Relaxed structures from a DFT study of one Pt atom on free-standing monolayer 1H-WSe2 with two neighbouring Se vacancies in the upper face

They can include metastable forms and reference structures, such as a clean host or a free molecule. Learned potentials proposed many of the starting structures, and made any amorphous part.

A slab (PtSe52W27), relaxed in r2SCAN+rVV10:
80
Lattice="14.8463 8.5715 0 -14.8463 8.5715 0 0 0 17" pbc="T T F"
Se 0.599 4.884 6.627
Se -11.99 9.489 6.608
Se 0.819 15.567 6.645
Se -0.859 1.397 6.652
Se 4.162 4.29 6.835
Se -2.49 15.694 6.849
Se -2.581 4.354 6.902
Se -10.65 6.996 6.931
Se 2.493 7.319 6.899
Se -8.917 9.93 6.895
Se 10.694 9.995 6.928
Se 2.473 12.793 6.942
Se -5.8 4.278 7.016
Se -7.394 7.111 7.022
Se 9.082 7.142 7.007
Se -4.159 7.188 7.04
Se 5.788 7.154 6.996
Se -0.918 7.322 6.989
Se 0.803 10.047 7.014
Se 4.143 10.016 7.027
Se 7.426 9.983 7.02
Se -2.504 10.055 7.048
Se -0.826 12.831 6.95
Se 5.807 12.803 7.014
Se -7.4 12.855 6.998
Se -4.124 12.868 7.021
Pt 1.815 2.95 7.091
Se -5.747 10.011 7.056
W -0.673 16.633 8.325
W 2.362 5.368 8.431
W -12.511 7.862 8.449
W -10.687 10.756 8.416
W -2.391 2.417 8.47
W 0.838 13.887 8.507
W 5.753 5.219 8.612
W -0.945 5.322 8.562
W -9.077 8.081 8.627
W 0.825 8.132 8.648
W 10.805 8.109 8.603
W 4.112 13.745 8.632
W -2.417 13.869 8.61
W -7.433 5.218 8.697
W -4.155 5.248 8.665
W 9.081 5.251 8.681
W -5.794 8.101 8.717
W 4.119 8.093 8.662
W 7.436 8.086 8.681
W -2.518 8.161 8.715
W -7.443 10.95 8.67
W 5.794 10.933 8.702
W 9.091 10.937 8.659
W -4.12 11 8.723
W -0.828 10.991 8.693
W 2.464 10.959 8.676
W 0.232 1.971 8.776
Se 0.714 4.183 10.083
Se 3.95 4.159 10.064
Se -12.61 9.745 10.122
Se -2.452 4.226 10.248
Se -10.855 7.116 10.225
Se 10.899 10.018 10.234
Se -2.185 15.877 10.181
Se -5.767 4.258 10.345
Se 7.376 4.297 10.319
Se -0.838 7.149 10.31
Se 2.448 7.084 10.279
Se 5.757 7.091 10.316
Se 9.155 7.177 10.313
Se -9.17 9.988 10.276
Se 0.821 10.013 10.349
Se 4.115 9.989 10.347
Se 2.404 12.936 10.284
Se -4.065 12.952 10.338
Se -0.753 13.001 10.277
Se -7.478 7.139 10.352
Se -4.143 7.136 10.374
Se -5.801 10.031 10.367
Se 7.465 9.978 10.357
Se -2.471 10.062 10.392
Se 5.747 12.847 10.354
